Relaxed structures from a DFT study of an adlayer of atomic H on Al-terminated RuAl(100)

They can include metastable forms and reference structures, such as a clean host or a free molecule. Learned potentials proposed many of the starting structures, and made any amorphous part.

A slab (Al48H25Ru36), relaxed in rev-vdW-DF2 with the first 48 atoms held:
109
Lattice="10.7907 0 0 -4.1503 9.9606 0 0 0 25" pbc="T T F"
Al 0 0 6
Al 4.15 0.83 6
Al 8.3 1.66 6
Al 1.66 2.49 6
Al 5.81 3.32 6
Al -0.83 4.15 6
Al 3.32 4.98 6
Al 7.471 5.81 6
Al 0.83 6.64 6
Al 4.98 7.471 6
Al -1.66 8.3 6
Al 2.49 9.131 6
Ru 2.075 0.415 7.496
Ru 6.225 1.245 7.496
Ru -0.415 2.075 7.496
Ru 3.735 2.905 7.496
Ru 7.886 3.735 7.496
Ru 1.245 4.565 7.496
Ru 5.395 5.395 7.496
Ru -1.245 6.225 7.496
Ru 2.905 7.056 7.496
Ru 7.055 7.886 7.496
Ru 0.415 8.716 7.496
Ru 4.565 9.546 7.496
Al 0 0 8.993
Al 4.15 0.83 8.993
Al 8.3 1.66 8.993
Al 1.66 2.49 8.993
Al 5.81 3.32 8.993
Al -0.83 4.15 8.993
Al 3.32 4.98 8.993
Al 7.471 5.81 8.993
Al 0.83 6.64 8.993
Al 4.98 7.471 8.993
Al -1.66 8.3 8.993
Al 2.49 9.131 8.993
Ru 2.075 0.415 10.489
Ru 6.225 1.245 10.489
Ru -0.415 2.075 10.489
Ru 3.735 2.905 10.489
Ru 7.886 3.735 10.489
Ru 1.245 4.565 10.489
Ru 5.395 5.395 10.489
Ru -1.245 6.225 10.489
Ru 2.905 7.056 10.489
Ru 7.055 7.886 10.489
Ru 0.415 8.716 10.489
Ru 4.565 9.546 10.489
Al 0.004 0.003 11.98
Al 4.143 0.827 11.969
Al 8.301 1.664 11.98
Al 1.659 2.486 11.98
Al 5.817 3.323 11.97
Al -0.834 4.148 11.98
Al 3.316 4.981 11.973
Al 7.471 5.803 11.969
Al 0.832 6.636 11.973
Al 4.978 7.475 11.973
Al -1.66 8.308 11.97
Al 2.495 9.13 11.973
Ru 2.072 0.417 13.508
Ru 6.213 1.243 13.486
Ru 3.748 2.907 13.486
Ru 7.889 3.733 13.508
Ru 1.241 4.559 13.49
Ru 5.394 5.396 13.488
Ru -1.248 6.238 13.486
Ru 2.905 7.056 13.492
Ru 7.058 7.873 13.486
Ru 0.417 8.715 13.488
Ru 4.57 9.552 13.49
Ru -0.415 2.075 13.635
Al 4.162 0.81 14.946
Al 5.799 3.341 14.946
Al 3.318 4.993 14.942
Al 7.447 5.814 14.946
Al 0.843 6.644 14.942
Al 4.968 7.467 14.942
Al -1.637 8.297 14.946
Al 2.492 9.117 14.942
Al 8.16 1.659 14.982
Al 1.8 2.491 14.982
Al -0.883 4.28 14.982
Al -4.097 9.831 14.982
H 10.008 1.524 15.13
H -0.047 2.627 15.13
H 2.074 0.416 15.172
H 6.168 1.235 15.154
H 3.793 2.916 15.154
H 7.887 3.735 15.172
H 1.248 4.57 15.156
H 5.389 5.4 15.155
H -1.258 6.283 15.154
H 2.905 7.055 15.158
H 7.068 7.828 15.154
H 0.421 8.711 15.155
H 4.563 9.542 15.157
H 4.142 0.84 16.53
H 5.818 3.31 16.53
H 3.328 4.972 16.526
H 7.483 5.807 16.53
H 0.82 6.644 16.526
H 4.991 7.466 16.526
H -1.672 8.304 16.53
H 2.482 9.139 16.526
H 8.266 1.653 16.563
H 1.695 2.498 16.563
H -0.836 4.185 16.563
H 6.647 9.926 16.563

A slab (Al48H25Ru36), relaxed in rev-vdW-DF2 with the first 48 atoms held:
109
Lattice="10.7907 0 0 -4.1503 9.9606 0 0 0 25" pbc="T T F"
Al 0 0 6
Al 4.15 0.83 6
Al 8.3 1.66 6
Al 1.66 2.49 6
Al 5.81 3.32 6
Al -0.83 4.15 6
Al 3.32 4.98 6
Al 7.471 5.81 6
Al 0.83 6.64 6
Al 4.98 7.471 6
Al -1.66 8.3 6
Al 2.49 9.131 6
Ru 2.075 0.415 7.496
Ru 6.225 1.245 7.496
Ru -0.415 2.075 7.496
Ru 3.735 2.905 7.496
Ru 7.886 3.735 7.496
Ru 1.245 4.565 7.496
Ru 5.395 5.395 7.496
Ru -1.245 6.225 7.496
Ru 2.905 7.056 7.496
Ru 7.055 7.886 7.496
Ru 0.415 8.716 7.496
Ru 4.565 9.546 7.496
Al 0 0 8.993
Al 4.15 0.83 8.993
Al 8.3 1.66 8.993
Al 1.66 2.49 8.993
Al 5.81 3.32 8.993
Al -0.83 4.15 8.993
Al 3.32 4.98 8.993
Al 7.471 5.81 8.993
Al 0.83 6.64 8.993
Al 4.98 7.471 8.993
Al -1.66 8.3 8.993
Al 2.49 9.131 8.993
Ru 2.075 0.415 10.489
Ru 6.225 1.245 10.489
Ru -0.415 2.075 10.489
Ru 3.735 2.905 10.489
Ru 7.886 3.735 10.489
Ru 1.245 4.565 10.489
Ru 5.395 5.395 10.489
Ru -1.245 6.225 10.489
Ru 2.905 7.056 10.489
Ru 7.055 7.886 10.489
Ru 0.415 8.716 10.489
Ru 4.565 9.546 10.489
Al 4.977 7.475 11.913
Al 0.004 0.004 11.966
Al 4.147 0.844 11.961
Al 8.301 1.666 11.965
Al 1.663 2.49 11.975
Al 5.81 3.309 11.963
Al -0.831 4.146 11.977
Al 3.314 4.984 11.96
Al 7.479 5.806 11.967
Al 0.821 6.624 11.955
Al -1.657 8.299 11.955
Al 2.494 9.135 11.956
Ru -0.409 2.061 13.505
Ru 3.735 2.933 13.516
Ru 7.882 3.724 13.502
Ru 1.248 4.569 13.498
Ru 5.395 5.387 13.48
Ru -1.246 6.225 13.512
Ru 2.881 7.059 13.502
Ru 7.073 7.899 13.498
Ru 0.427 8.649 13.544
Ru 4.559 9.566 13.507
Ru 2.073 0.429 13.564
Ru 6.225 1.26 13.564
H 5.303 0.043 14.293
H -0.782 9.588 14.311
Al 4.993 7.46 14.614
Al 1.604 2.545 14.941
Al 5.84 3.378 14.948
Al -0.838 4.141 14.927
Al 3.312 5.009 14.938
Al 7.469 5.78 14.917
Al 10.775 0.003 14.964
Al 8.331 1.68 14.971
Al 0.825 6.566 14.989
Al -1.746 8.169 15.032
Al 2.601 9.07 15.009
H 1.9 0.502 15.217
Al 4.066 1.166 15.16
H 6.357 1.389 15.217
H -0.401 2.059 15.176
H 3.71 3.071 15.185
H 7.89 3.723 15.174
H 1.257 4.556 15.168
H 5.383 5.426 15.158
H -1.226 6.19 15.183
H 2.871 7.038 15.179
H 6.991 7.882 15.174
H 0.479 8.438 15.196
H 4.589 9.57 15.183
H 1.741 2.5 16.526
H 5.749 3.329 16.534
H -0.825 4.137 16.513
H 3.374 5.066 16.526
H 7.418 5.867 16.505
H 8.341 1.664 16.558
H 0.849 6.557 16.575
H -1.639 8.35 16.595
H 2.515 9.118 16.587
H 6.568 9.878 16.552
H 4.187 0.706 16.655
